Relaxed point defects in Lu3Y4Pd4 (P4/mbm)

Each is one defect in a periodic cell, named by the atoms that it adds and removes. Nearby atoms may have rearranged, and its site needn't be the most stable one. Unless it was free, the lattice is the bulk crystal's, which may come from another functional.

One interstitial H atom (HLu12Pd16Y16, net moment 7.7 μB), relaxed in r2SCAN with the lattice free:
45
Lattice="-7.0974 -7.0973 -0.1925 6.9912 -0.173 -10.3876 14.049 -14.6073 -20.9677" pbc="T T T"
Lu 12.743 -17.018 -26.255
Lu 16.294 -15.914 -26.234
Pd 10.416 -18.136 -24.834
Pd 14.064 -14.758 -24.712
Y 9.306 -20.478 -23.338
Y 11.709 -15.76 -23.26
Y 12.845 -12.199 -23.271
Y 15.242 -9.802 -23.079
Pd 7.866 -19.097 -21.107
Lu 10.475 -18.138 -21.068
Pd 9.521 -15.523 -21.039
Lu 14.016 -14.593 -20.964
Pd 11.438 -13.606 -21.002
Pd 13.044 -10.081 -20.914
Y 5.685 -19.359 -18.911
Y 8.108 -16.936 -18.839
Y 9.219 -13.391 -18.758
Y 11.627 -8.69 -18.683
Pd 6.887 -14.56 -17.302
Pd 10.464 -11.021 -17.188
Lu 4.656 -13.224 -15.804
Lu 9.276 -8.604 -15.751
Lu 8.139 -12.151 -15.741
Lu 5.729 -9.741 -15.741
H 6.114 -11.766 -15.131
Pd 3.295 -10.807 -14.324
Pd 7.015 -7.358 -14.254
Y 2.293 -13.163 -12.873
Y 4.672 -8.468 -12.758
Y 5.792 -4.924 -12.73
Y 8.201 -2.515 -12.573
Pd 0.848 -11.797 -10.614
Lu 3.46 -10.855 -10.576
Pd 2.485 -8.231 -10.547
Lu 7.012 -7.299 -10.488
Pd 4.403 -6.313 -10.5
Pd 6.017 -2.77 -10.422
Y -1.337 -12.053 -8.463
Y 1.079 -9.637 -8.341
Y 2.199 -6.08 -8.295
Y 4.596 -1.39 -8.178
Pd -0.132 -7.243 -6.801
Pd 3.427 -3.723 -6.722
Lu -2.407 -5.959 -5.291
Lu 1.141 -4.858 -5.287
